Relaxed structures: P-3m1 TiSe2(0001) on Fm-3m HfN(100)

7 cells of TiSe2(0001) on 8 of HfN(100), with [1-100] along [011]; the film is strained by +3.9% and +2.9% in the plane and −1.7% along its normal. The learned potential PET-MAD placed the film on the substrate, for up to three pairs of terminations. DFT then relaxed up to 6 Å on each side of the interface, with the rest of the substrate held and the rest of the film rigid, and the same atoms of each slab alone.

The interface (48 Hf, 48 N, 28 Se and 14 Ti atoms), relaxed in r2SCAN+rVV10:
138
Lattice="-6.3839 0 0 -3.192 -12.7679 0 0 0 36" pbc="T T F"
N -6.377 -9.576 6.537
N -3.185 -9.576 6.537
N -6.377 -6.384 6.537
N -3.185 -6.384 6.537
N -6.377 -3.192 6.537
N -3.185 -3.192 6.537
N -6.377 0 6.537
N -3.185 0 6.537
Hf -7.975 -11.172 6.738
Hf -4.783 -11.172 6.738
Hf -7.975 -7.98 6.738
Hf -4.783 -7.98 6.738
Hf -4.783 -4.788 6.738
Hf -1.591 -4.788 6.738
Hf -4.783 -1.596 6.738
Hf -1.591 -1.596 6.738
N -7.976 -11.172 8.876
N -4.784 -11.172 8.876
Hf -6.382 -9.577 8.898
Hf -3.19 -9.577 8.898
N -7.976 -7.98 8.876
N -4.784 -7.98 8.876
Hf -6.382 -6.385 8.898
Hf -3.19 -6.385 8.898
N -4.784 -4.788 8.876
N -1.592 -4.788 8.876
Hf -6.382 -3.193 8.898
Hf -3.19 -3.193 8.898
N -4.784 -1.597 8.876
N -1.592 -1.597 8.876
Hf -6.382 -0.001 8.898
Hf -3.19 -0.001 8.898
Hf -7.98 -11.172 11.149
Hf -4.788 -11.172 11.149
N -6.384 -9.576 11.149
N -3.192 -9.576 11.149
Hf -7.98 -7.98 11.149
Hf -4.788 -7.98 11.149
N -6.384 -6.384 11.149
N -3.192 -6.384 11.149
Hf -4.788 -4.788 11.149
Hf -1.596 -4.788 11.149
N -6.384 -3.192 11.149
N -3.192 -3.192 11.149
Hf -4.788 -1.596 11.149
Hf -1.596 -1.596 11.149
N -3.192 0 11.149
N 0 0 11.149
N -7.978 -11.171 13.353
N -4.792 -11.172 13.354
Hf -6.383 -9.575 13.441
N -7.978 -7.98 13.353
N -4.792 -7.98 13.354
Hf -6.383 -6.381 13.445
N -4.79 -4.787 13.354
N -1.595 -4.788 13.354
N -4.787 -1.595 13.354
N -1.598 -1.596 13.354
Hf -3.192 -0.003 13.444
Hf -3.193 -12.764 13.456
Hf -3.194 -9.576 13.457
Hf -3.194 -6.388 13.456
Hf -6.384 -3.187 13.451
Hf -3.193 -3.197 13.45
Hf -7.982 -11.17 15.631
Hf -4.789 -11.171 15.63
Hf -7.982 -7.982 15.631
Hf -4.789 -7.981 15.63
Hf -4.79 -4.788 15.632
Hf -1.598 -4.789 15.632
Hf -4.79 -1.594 15.632
Hf -1.598 -1.595 15.632
N -6.385 -12.766 15.737
N -6.385 -9.576 15.729
N -6.385 -6.386 15.741
N -3.193 -9.576 15.815
N -3.193 -6.383 15.789
N -6.385 -3.193 15.765
N -3.193 -3.19 15.759
N 0 0 15.796
N -7.954 -11.169 17.845
N -7.956 -7.982 17.847
N -4.81 -11.171 17.855
Hf -6.384 -9.574 17.931
N -4.809 -7.981 17.856
Hf -6.384 -6.369 17.941
N -4.795 -4.788 17.861
N -1.589 -4.79 17.858
N -4.778 -1.592 17.856
N -1.605 -1.595 17.86
Hf -3.192 -0.012 17.938
Hf -3.193 -12.747 17.982
Hf -3.194 -9.578 18.004
Hf -3.193 -6.406 17.975
Hf -6.384 -3.167 17.957
Hf -3.192 -3.215 17.953
Se -3.148 -11.37 20.554
Se -6.403 -9.53 20.627
Se -3.152 -7.68 20.562
Se -6.386 -5.907 20.629
Se -3.174 -4.014 20.614
Se -6.359 -2.277 20.606
Se -3.199 -0.388 20.629
Ti -4.258 -9.53 22.094
Ti -4.261 -5.902 22.133
Ti -1.068 -0.39 22.121
Ti -7.452 -11.361 22.174
Ti -7.455 -7.691 22.175
Ti -1.074 -4.032 22.168
Ti -4.264 -2.258 22.173
Se -5.314 -11.341 23.57
Se -8.54 -9.528 23.571
Se -5.316 -7.719 23.573
Se -2.147 -5.876 23.587
Se -5.327 -4.072 23.591
Se -2.131 -2.212 23.589
Se -5.341 -0.408 23.582
Se -3.211 -11.349 26.588
Se -6.403 -9.525 26.588
Se -3.211 -7.701 26.588
Se -6.403 -5.877 26.588
Se -3.211 -4.053 26.588
Se -6.403 -2.229 26.588
Se -3.211 -0.405 26.588
Ti -7.475 -11.361 28.063
Ti -4.283 -9.537 28.063
Ti -7.475 -7.713 28.063
Ti -4.283 -5.889 28.063
Ti -1.091 -4.065 28.063
Ti -4.283 -2.241 28.063
Ti -1.091 -0.417 28.063
Se -5.348 -11.351 29.534
Se -8.54 -9.527 29.534
Se -5.348 -7.703 29.534
Se -2.156 -5.879 29.534
Se -5.348 -4.055 29.534
Se -2.156 -2.231 29.534
Se -5.348 -0.407 29.534

The strained slab of P-3m1 TiSe2(0001) alone (28 Se and 14 Ti atoms), relaxed in r2SCAN+rVV10:
42
Lattice="-6.3839 0 0 -3.192 -12.7679 0 0 0 22.4" pbc="T T F"
Se -3.167 -11.363 6.677
Se -6.359 -9.537 6.678
Se -3.167 -7.715 6.677
Se -6.359 -5.889 6.678
Se -3.167 -4.067 6.677
Se -6.359 -2.243 6.678
Se -3.167 -0.418 6.677
Ti -7.441 -11.344 8.149
Ti -4.249 -2.222 8.15
Ti -4.249 -9.516 8.15
Ti -7.441 -7.697 8.151
Ti -4.25 -5.868 8.15
Ti -1.058 -4.049 8.152
Ti -1.056 -0.399 8.15
Se -5.304 -11.357 9.62
Se -8.496 -9.533 9.621
Se -5.304 -7.709 9.621
Se -2.112 -5.885 9.621
Se -5.304 -4.061 9.622
Se -2.112 -2.237 9.62
Se -5.303 -0.413 9.621
Se -3.181 -11.351 12.67
Se -6.373 -9.527 12.67
Se -3.181 -7.703 12.67
Se -6.373 -5.88 12.67
Se -3.181 -4.056 12.67
Se -6.373 -2.232 12.67
Se -3.181 -0.407 12.67
Ti -7.445 -11.364 14.145
Ti -4.253 -9.54 14.145
Ti -7.445 -7.716 14.145
Ti -4.253 -5.892 14.145
Ti -1.061 -4.068 14.145
Ti -4.253 -2.244 14.145
Ti -1.061 -0.42 14.145
Se -5.318 -11.353 15.616
Se -8.51 -9.529 15.616
Se -5.318 -7.705 15.616
Se -2.126 -5.881 15.616
Se -5.318 -4.057 15.616
Se -2.126 -2.233 15.616
Se -5.318 -0.409 15.616
